Relaxed structures: Nb2Ru3Al

Films of Nb2Ru3Al were cut with (110) or (101) faces. Each has the bulk's composition, and bare surfaces. Indices refer to the conventional cell of the ordered crystal (P4/mmm). On the cubic axes of the simpler crystal in which Al and Nb aren't told apart, (110) is of the type {110} and (101) is of the type {310}. The in-plane lattice was held at the bulk's, and all atoms relaxed.

Nb2Ru3Al (P4/mmm), relaxed in r2SCAN+SOC:
{"group": "P4/mmm", "cell": {"a": 3.111, "c": 9.283}, "sites": [["Al", "1b", 0, 0, 0.5], ["Nb", "2g", 0, 0, 0.1747], ["Ru", "1c", 0.5, 0.5, 0], ["Ru", "2h", 0.5, 0.5, 0.3402]]}

The (110) surface of Nb2Ru3Al (P4/mmm), 8.7 Å film, relaxed in r2SCAN:
24
Lattice="9.2829 0 0 0 4.398 0 0 0 19.5615" pbc="T T F"
Nb 1.672 2.199 6.361
Al 4.641 2.199 6.401
Nb 7.611 2.199 6.361
Ru 0 0 6.642
Ru 3.145 0 6.654
Ru 6.138 0 6.654
Nb 1.624 0 8.628
Nb 7.659 0 8.628
Ru 0 2.199 8.625
Al 4.641 0 8.729
Ru 3.1 2.199 8.68
Ru 6.182 2.199 8.68
Al 4.641 2.199 10.833
Ru 0 0 10.936
Ru 3.1 0 10.881
Ru 6.182 0 10.881
Nb 1.624 2.199 10.933
Nb 7.659 2.199 10.933
Ru 0 2.199 12.92
Ru 3.145 2.199 12.908
Ru 6.138 2.199 12.908
Nb 1.672 0 13.201
Al 4.641 0 13.16
Nb 7.611 0 13.201

The (110) surface of Nb2Ru3Al (P4/mmm), 8.7 Å film, relaxed in PBEsol:
24
Lattice="9.2309 0 0 0 4.3756 0 0 0 19.5615" pbc="T T F"
Nb 1.656 2.188 6.387
Al 4.615 2.188 6.392
Nb 7.575 2.188 6.387
Ru 0 0 6.657
Ru 3.125 0 6.664
Ru 6.106 0 6.664
Nb 1.612 0 8.64
Nb 7.619 0 8.64
Ru 0 2.188 8.628
Al 4.615 0 8.731
Ru 3.084 2.188 8.682
Ru 6.147 2.188 8.682
Al 4.615 2.188 10.831
Ru 0 0 10.934
Ru 3.084 0 10.88
Ru 6.147 0 10.88
Nb 1.612 2.188 10.922
Nb 7.619 2.188 10.922
Ru 0 2.188 12.904
Ru 3.125 2.188 12.898
Ru 6.106 2.188 12.898
Nb 1.656 0 13.174
Al 4.615 0 13.169
Nb 7.575 0 13.174

The (110) surface of Nb2Ru3Al (P4/mmm), 8.7 Å film, relaxed in r2SCAN+SOC:
24
Lattice="9.2816 0 0 0 4.3991 0 0 0 19.5615" pbc="T T F"
Nb 1.671 2.2 6.361
Al 4.641 2.2 6.401
Nb 7.611 2.2 6.361
Ru 0 0 6.64
Ru 3.145 0 6.653
Ru 6.136 0 6.653
Nb 1.623 0 8.628
Nb 7.658 0 8.628
Ru 0 2.2 8.625
Al 4.641 0 8.729
Ru 3.101 2.2 8.68
Ru 6.181 2.2 8.68
Al 4.641 2.2 10.833
Ru 0 0 10.937
Ru 3.101 0 10.881
Ru 6.181 0 10.881
Nb 1.623 2.2 10.933
Nb 7.658 2.2 10.933
Ru 0 2.2 12.921
Ru 3.145 2.2 12.908
Ru 6.136 2.2 12.908
Nb 1.671 0 13.2
Al 4.641 0 13.161
Nb 7.611 0 13.2

The (101) surface of Nb2Ru3Al (P4/mmm), 11.7 Å film, relaxed in r2SCAN:
24
Lattice="9.7899 0 0 0 3.1099 0 0 0 23.7945" pbc="T T F"
Nb 1.445 0 6.498
Ru 6.226 1.555 6.699
Al 4.356 0 7.53
Ru 9.596 1.555 7.522
Nb 7.31 0 8.204
Ru 2.495 1.555 8.489
Ru 5.347 1.555 9.449
Nb 0.545 0 9.505
Al 3.42 0 10.415
Ru 8.32 1.555 10.409
Nb 6.301 0 11.309
Ru 1.489 1.555 11.452
Ru 4.344 1.555 12.342
Nb 9.323 0 12.486
Al 2.414 0 13.38
Ru 7.304 1.555 13.385
Nb 5.288 0 14.289
Ru 0.487 1.555 14.345
Ru 3.339 1.555 15.306
Nb 8.314 0 15.591
Al 1.478 0 16.264
Ru 6.028 1.555 16.273
Ru 9.397 1.555 17.095
Nb 4.389 0 17.296

The (101) surface of Nb2Ru3Al (P4/mmm), 11.7 Å film, relaxed in PBEsol:
24
Lattice="9.7356 0 0 0 3.094 0 0 0 23.7945" pbc="T T F"
Nb 1.448 0 6.551
Ru 6.243 1.547 6.733
Al 4.347 0 7.511
Ru 9.523 1.547 7.532
Nb 7.277 0 8.267
Ru 2.484 1.547 8.501
Nb 0.533 0 9.523
Ru 5.314 1.547 9.456
Al 3.406 0 10.419
Ru 8.266 1.547 10.405
Nb 6.271 0 11.329
Ru 1.49 1.547 11.454
Ru 4.311 1.547 12.341
Nb 9.266 0 12.465
Al 2.395 0 13.376
Ru 7.271 1.547 13.39
Nb 5.269 0 14.271
Ru 0.488 1.547 14.338
Ru 3.317 1.547 15.293
Nb 8.26 0 15.527
Al 1.454 0 16.284
Ru 6.013 1.547 16.263
Ru 9.294 1.547 17.062
Nb 4.353 0 17.244

The (101) surface of Nb2Ru3Al (P4/mmm), 11.7 Å film, relaxed in r2SCAN+SOC:
24
Lattice="9.789 0 0 0 3.1107 0 0 0 23.7945" pbc="T T F"
Nb 1.447 0 6.499
Ru 6.229 1.555 6.699
Al 4.357 0 7.528
Ru 9.598 1.555 7.522
Nb 7.312 0 8.204
Ru 2.496 1.555 8.488
Ru 5.347 1.555 9.449
Nb 0.546 0 9.507
Al 3.419 0 10.416
Ru 8.321 1.555 10.41
Nb 6.301 0 11.308
Ru 1.489 1.555 11.453
Ru 4.344 1.555 12.342
Nb 9.321 0 12.487
Al 2.414 0 13.379
Ru 7.301 1.555 13.385
Nb 5.287 0 14.288
Ru 0.486 1.555 14.346
Ru 3.337 1.555 15.306
Nb 8.311 0 15.59
Al 1.476 0 16.266
Ru 6.024 1.555 16.272
Ru 9.393 1.555 17.095
Nb 4.387 0 17.295
